Relaxed surfaces of MnTi2O6 (P42/mnm)

Miller indices refer to the conventional cell with roughly a = 4.5 Å, c = 8.8 Å. A slab's termination, or an adsorbate's site, needn't be the most stable one. Unless it was free, the lattice is the bulk crystal's, which may come from another functional.

A (110) slab (12 Mn, 72 O and 24 Ti atoms), relaxed in r2SCAN:
108
Lattice="8.7667 0 0 0 12.8196 0 0 0 23.6915" pbc="T T F"
O 1.411 6.398 7.434
O 4.383 6.402 7.384
O 7.356 6.398 7.434
O 1.411 12.808 7.434
O 4.383 12.812 7.384
O 7.356 12.808 7.434
O 0 1.964 8.477
O 2.955 2.015 8.49
O 5.811 2.015 8.49
O 0 4.433 8.484
O 2.956 4.383 8.496
O 5.811 4.383 8.496
Ti 2.909 6.404 8.455
Ti 5.858 6.404 8.455
O 0 8.374 8.477
O 2.955 8.425 8.49
O 5.811 8.425 8.49
O 0 10.842 8.484
O 2.956 10.792 8.496
O 5.811 10.792 8.496
Ti 2.909 12.814 8.455
Ti 5.858 12.814 8.455
Mn 0 6.401 8.576
Mn 0 12.811 8.576
Mn 4.383 3.2 8.727
Mn 4.383 9.61 8.727
Ti 1.465 3.196 8.777
Ti 7.302 3.196 8.777
Ti 1.465 9.606 8.777
Ti 7.302 9.606 8.777
O 1.422 6.409 9.905
O 4.383 6.407 9.943
O 7.345 6.409 9.905
O 1.422 12.818 9.905
O 4.383 12.817 9.943
O 7.345 12.818 9.905
O 4.383 3.196 10.51
O 4.383 9.606 10.51
O 1.412 3.194 10.596
O 7.354 3.194 10.596
O 1.412 9.604 10.596
O 7.354 9.604 10.596
O 0 1.323 11.846
O 2.96 1.258 11.838
O 5.807 1.258 11.838
Mn 0 3.199 11.831
O 0 5.075 11.838
O 2.96 5.139 11.832
O 5.807 5.139 11.832
Ti 1.471 6.404 11.816
Mn 4.383 6.405 11.769
Ti 7.296 6.404 11.816
O 0 7.733 11.846
O 2.96 7.668 11.838
O 5.807 7.668 11.838
Mn 0 9.609 11.831
O 0 11.484 11.838
O 2.96 11.549 11.832
O 5.807 11.549 11.832
Ti 1.471 12.814 11.816
Mn 4.383 12.815 11.769
Ti 7.296 12.814 11.816
Ti 2.963 3.2 11.878
Ti 5.803 3.2 11.878
Ti 2.963 9.61 11.878
Ti 5.803 9.61 11.878
O 1.421 3.203 13.078
O 4.383 3.202 13.065
O 7.346 3.203 13.078
O 1.421 9.613 13.078
O 4.383 9.612 13.065
O 7.346 9.613 13.078
O 1.402 6.401 13.805
O 4.383 6.399 13.752
O 7.365 6.401 13.805
O 1.402 12.811 13.805
O 4.383 12.808 13.752
O 7.365 12.811 13.805
Ti 1.471 3.201 14.92
Ti 7.296 3.201 14.92
Ti 1.471 9.611 14.92
Ti 7.296 9.611 14.92
Ti 2.954 6.403 15.11
Ti 5.812 6.403 15.11
Ti 2.954 12.813 15.11
Ti 5.812 12.813 15.11
O 0 1.967 15.25
O 2.9 1.993 15.234
O 5.867 1.993 15.234
Mn 4.383 3.196 15.171
O 2.9 4.403 15.246
O 5.866 4.403 15.246
Mn 0 6.405 15.244
O 0 8.377 15.25
O 2.9 8.403 15.234
O 5.867 8.403 15.234
Mn 4.383 9.606 15.171
O 2.9 10.813 15.246
O 5.866 10.813 15.246
Mn 0 12.815 15.244
O 0 4.431 15.254
O 0 10.841 15.254
O 4.383 -0.001 16.249
O 1.364 6.406 16.241
O 4.383 6.409 16.249
O 7.403 6.406 16.241
O 1.364 12.815 16.241
O 7.403 12.815 16.241

A (110) slab with H added as an adsorbate (1 H, 12 Mn, 72 O and 24 Ti atoms, net moment 1 μB), relaxed in r2SCAN with the first 66 atoms held:
109
Lattice="8.7667 0 0 0 12.8196 0 0 0 23.6915" pbc="T T F"
O 4.383 6.402 6.134
O 4.383 12.812 6.134
O 1.411 6.398 6.184
O 7.356 6.398 6.184
O 1.411 12.808 6.184
O 7.356 12.808 6.184
O 0 1.964 7.227
O 2.955 2.015 7.24
O 5.811 2.015 7.24
O 0 4.433 7.234
O 2.956 4.383 7.246
O 5.811 4.383 7.246
Ti 2.909 6.404 7.205
Ti 5.858 6.404 7.205
O 0 8.374 7.227
O 2.955 8.425 7.24
O 5.811 8.425 7.24
O 0 10.842 7.234
O 2.956 10.792 7.246
O 5.811 10.792 7.246
Ti 2.909 12.814 7.205
Ti 5.858 12.814 7.205
Mn 0 6.401 7.326
Mn 0 12.811 7.326
Ti 1.465 3.196 7.527
Mn 4.383 3.2 7.477
Ti 7.302 3.196 7.527
Ti 1.465 9.606 7.527
Mn 4.383 9.61 7.477
Ti 7.302 9.606 7.527
O 1.422 6.409 8.655
O 4.383 6.407 8.693
O 7.345 6.409 8.655
O 1.422 12.818 8.655
O 4.383 12.817 8.693
O 7.345 12.818 8.655
O 1.412 3.194 9.346
O 4.383 3.196 9.26
O 7.354 3.194 9.346
O 1.412 9.604 9.346
O 4.383 9.606 9.26
O 7.354 9.604 9.346
Mn 4.383 6.405 10.519
Mn 4.383 12.815 10.519
O 0 1.323 10.596
O 2.96 1.258 10.588
O 5.807 1.258 10.588
Mn 0 3.199 10.581
Ti 2.963 3.2 10.628
Ti 5.803 3.2 10.628
O 0 5.075 10.588
O 2.96 5.139 10.582
O 5.807 5.139 10.582
Ti 1.471 6.404 10.566
Ti 7.296 6.404 10.566
O 0 7.733 10.596
O 2.96 7.668 10.588
O 5.807 7.668 10.588
Mn 0 9.609 10.581
Ti 2.963 9.61 10.628
Ti 5.803 9.61 10.628
O 0 11.484 10.588
O 2.96 11.549 10.582
O 5.807 11.549 10.582
Ti 1.471 12.814 10.566
Ti 7.296 12.814 10.566
O 1.423 3.2 11.823
O 4.384 3.204 11.815
O 7.347 3.202 11.828
O 1.424 9.614 11.823
O 4.385 9.61 11.813
O 7.345 9.617 11.824
O 4.378 6.389 12.51
O 4.385 12.806 12.499
O 7.359 12.807 12.548
O 1.43 6.403 12.57
O 7.348 6.39 12.575
O 1.387 12.81 12.563
Ti 1.484 3.192 13.662
Ti 7.302 3.196 13.671
Ti 1.483 9.581 13.666
Ti 7.303 9.621 13.667
Ti 3.068 6.392 13.815
Mn 8.751 6.402 13.821
Ti 5.836 12.811 13.844
Mn 4.392 3.191 13.925
O 0 8.359 13.925
Mn 4.393 9.605 13.919
Ti 2.98 12.799 13.87
O 0.016 1.972 14.019
O 2.909 1.985 13.974
O 5.875 1.983 13.97
O 0.016 4.442 13.966
O 2.907 4.396 14.022
O 5.881 4.384 14.029
Ti 5.932 6.404 14.042
O 2.917 8.394 13.978
O 5.884 8.415 14.014
O 0.02 10.828 14.019
O 2.905 10.807 13.987
O 5.869 10.819 13.98
Mn 0.036 12.807 14
O 1.382 12.81 15.011
O 4.396 12.814 14.998
O 7.419 12.808 14.978
O 4.393 6.401 15.053
O 7.413 6.395 15.064
O 1.407 6.453 15.089
H 1.237 5.938 15.881

A (110) slab (12 Mn, 72 O and 24 Ti atoms), relaxed in r2SCAN with the first 66 atoms held:
108
Lattice="8.7667 0 0 0 12.8196 0 0 0 23.6915" pbc="T T F"
O 4.383 6.402 6.134
O 4.383 12.812 6.134
O 1.411 6.398 6.184
O 7.356 6.398 6.184
O 1.411 12.808 6.184
O 7.356 12.808 6.184
O 0 1.964 7.227
O 2.955 2.015 7.24
O 5.811 2.015 7.24
O 0 4.433 7.234
O 2.956 4.383 7.246
O 5.811 4.383 7.246
Ti 2.909 6.404 7.205
Ti 5.858 6.404 7.205
O 0 8.374 7.227
O 2.955 8.425 7.24
O 5.811 8.425 7.24
O 0 10.842 7.234
O 2.956 10.792 7.246
O 5.811 10.792 7.246
Ti 2.909 12.814 7.205
Ti 5.858 12.814 7.205
Mn 0 6.401 7.326
Mn 0 12.811 7.326
Ti 1.465 3.196 7.527
Mn 4.383 3.2 7.477
Ti 7.302 3.196 7.527
Ti 1.465 9.606 7.527
Mn 4.383 9.61 7.477
Ti 7.302 9.606 7.527
O 1.422 6.409 8.655
O 4.383 6.407 8.693
O 7.345 6.409 8.655
O 1.422 12.818 8.655
O 4.383 12.817 8.693
O 7.345 12.818 8.655
O 1.412 3.194 9.346
O 4.383 3.196 9.26
O 7.354 3.194 9.346
O 1.412 9.604 9.346
O 4.383 9.606 9.26
O 7.354 9.604 9.346
Mn 4.383 6.405 10.519
Mn 4.383 12.815 10.519
O 0 1.323 10.596
O 2.96 1.258 10.588
O 5.807 1.258 10.588
Mn 0 3.199 10.581
Ti 2.963 3.2 10.628
Ti 5.803 3.2 10.628
O 0 5.075 10.588
O 2.96 5.139 10.582
O 5.807 5.139 10.582
Ti 1.471 6.404 10.566
Ti 7.296 6.404 10.566
O 0 7.733 10.596
O 2.96 7.668 10.588
O 5.807 7.668 10.588
Mn 0 9.609 10.581
Ti 2.963 9.61 10.628
Ti 5.803 9.61 10.628
O 0 11.484 10.588
O 2.96 11.549 10.582
O 5.807 11.549 10.582
Ti 1.471 12.814 10.566
Ti 7.296 12.814 10.566
O 1.423 3.197 11.827
O 4.383 3.206 11.817
O 7.346 3.201 11.829
O 1.423 9.617 11.827
O 4.383 9.606 11.817
O 7.346 9.614 11.829
O 1.429 6.401 12.548
O 4.381 6.403 12.493
O 4.385 12.811 12.5
O 7.367 6.403 12.575
O 1.392 12.813 12.563
O 7.362 12.81 12.553
Ti 1.478 3.199 13.668
Ti 7.297 3.2 13.672
Ti 1.479 9.614 13.667
Ti 7.298 9.619 13.671
Mn 0.02 6.405 13.844
Ti 3.082 6.404 13.802
Ti 5.83 12.818 13.849
Mn 4.388 3.211 13.932
Mn 4.389 9.603 13.93
Ti 2.975 12.815 13.865
O 0.011 1.977 14.018
O 2.913 2 13.977
O 5.867 1.994 13.972
O 0.016 4.447 13.958
O 2.89 4.42 14.029
O 5.88 4.393 14.02
Ti 5.951 6.41 14.03
O 0.018 8.366 13.953
O 2.888 8.392 14.024
O 5.883 8.42 14.014
O 0.011 10.837 14.02
O 2.913 10.813 13.983
O 5.866 10.819 13.98
Mn 0.024 12.815 14.001
O 4.393 -0.001 14.997
O 1.351 6.417 15.044
O 4.403 6.41 15.035
O 1.379 12.815 15.002
O 7.413 12.816 14.984
O 7.417 6.408 15.057

A (110) slab with H added as an adsorbate (1 H, 12 Mn, 72 O and 24 Ti atoms, net moment 1 μB), relaxed in HSE06+D4 with the first 66 atoms held:
109
Lattice="8.7667 0 0 0 12.8196 0 0 0 23.6915" pbc="T T F"
O 4.383 6.402 6.134
O 4.383 12.812 6.134
O 1.411 6.398 6.184
O 7.356 6.398 6.184
O 1.411 12.808 6.184
O 7.356 12.808 6.184
O 0 1.964 7.227
O 2.955 2.015 7.24
O 5.811 2.015 7.24
O 0 4.433 7.234
O 2.956 4.383 7.246
O 5.811 4.383 7.246
Ti 2.909 6.404 7.205
Ti 5.858 6.404 7.205
O 0 8.374 7.227
O 2.955 8.425 7.24
O 5.811 8.425 7.24
O 0 10.842 7.234
O 2.956 10.792 7.246
O 5.811 10.792 7.246
Ti 2.909 12.814 7.205
Ti 5.858 12.814 7.205
Mn 0 6.401 7.326
Mn 0 12.811 7.326
Ti 1.465 3.196 7.527
Mn 4.383 3.2 7.477
Ti 7.302 3.196 7.527
Ti 1.465 9.606 7.527
Mn 4.383 9.61 7.477
Ti 7.302 9.606 7.527
O 1.422 6.409 8.655
O 4.383 6.407 8.693
O 7.345 6.409 8.655
O 1.422 12.818 8.655
O 4.383 12.817 8.693
O 7.345 12.818 8.655
O 1.412 3.194 9.346
O 4.383 3.196 9.26
O 7.354 3.194 9.346
O 1.412 9.604 9.346
O 4.383 9.606 9.26
O 7.354 9.604 9.346
Mn 4.383 6.405 10.519
Mn 4.383 12.815 10.519
O 0 1.323 10.596
O 2.96 1.258 10.588
O 5.807 1.258 10.588
Mn 0 3.199 10.581
Ti 2.963 3.2 10.628
Ti 5.803 3.2 10.628
O 0 5.075 10.588
O 2.96 5.139 10.582
O 5.807 5.139 10.582
Ti 1.471 6.404 10.566
Ti 7.296 6.404 10.566
O 0 7.733 10.596
O 2.96 7.668 10.588
O 5.807 7.668 10.588
Mn 0 9.609 10.581
Ti 2.963 9.61 10.628
Ti 5.803 9.61 10.628
O 0 11.484 10.588
O 2.96 11.549 10.582
O 5.807 11.549 10.582
Ti 1.471 12.814 10.566
Ti 7.296 12.814 10.566
O 1.425 3.2 11.808
O 4.384 3.198 11.783
O 7.341 3.206 11.807
O 1.426 9.614 11.807
O 4.385 9.614 11.782
O 7.339 9.611 11.804
O 4.38 6.392 12.494
O 1.419 12.807 12.55
O 4.382 12.809 12.473
O 7.344 12.808 12.535
O 1.423 6.401 12.552
O 7.343 6.394 12.557
Ti 1.481 3.196 13.636
Ti 7.29 3.196 13.638
Ti 1.482 9.58 13.638
Ti 7.293 9.618 13.634
Ti 5.683 12.812 13.75
Ti 3.065 6.394 13.773
Mn 8.741 6.399 13.791
Mn 0.007 12.807 13.799
O 8.755 1.958 13.933
Mn 4.386 3.185 13.91
O 0.004 4.427 13.939
O 2.909 8.398 13.922
O 8.758 8.373 13.903
Mn 4.386 9.616 13.907
O 8.758 10.842 13.935
O 2.887 2.005 13.968
O 5.89 1.972 13.966
O 2.899 4.396 13.96
O 5.875 4.378 13.982
Ti 5.921 6.407 13.998
O 5.877 8.424 13.974
O 2.884 10.788 13.98
O 5.884 10.833 13.966
Ti 2.826 12.802 13.989
O 1.399 6.449 15.033
O 4.383 6.401 14.999
O 7.396 6.396 15.011
O 1.37 12.811 15.005
O 4.375 12.812 14.978
O 7.413 12.799 15.042
H 1.226 6.044 15.882
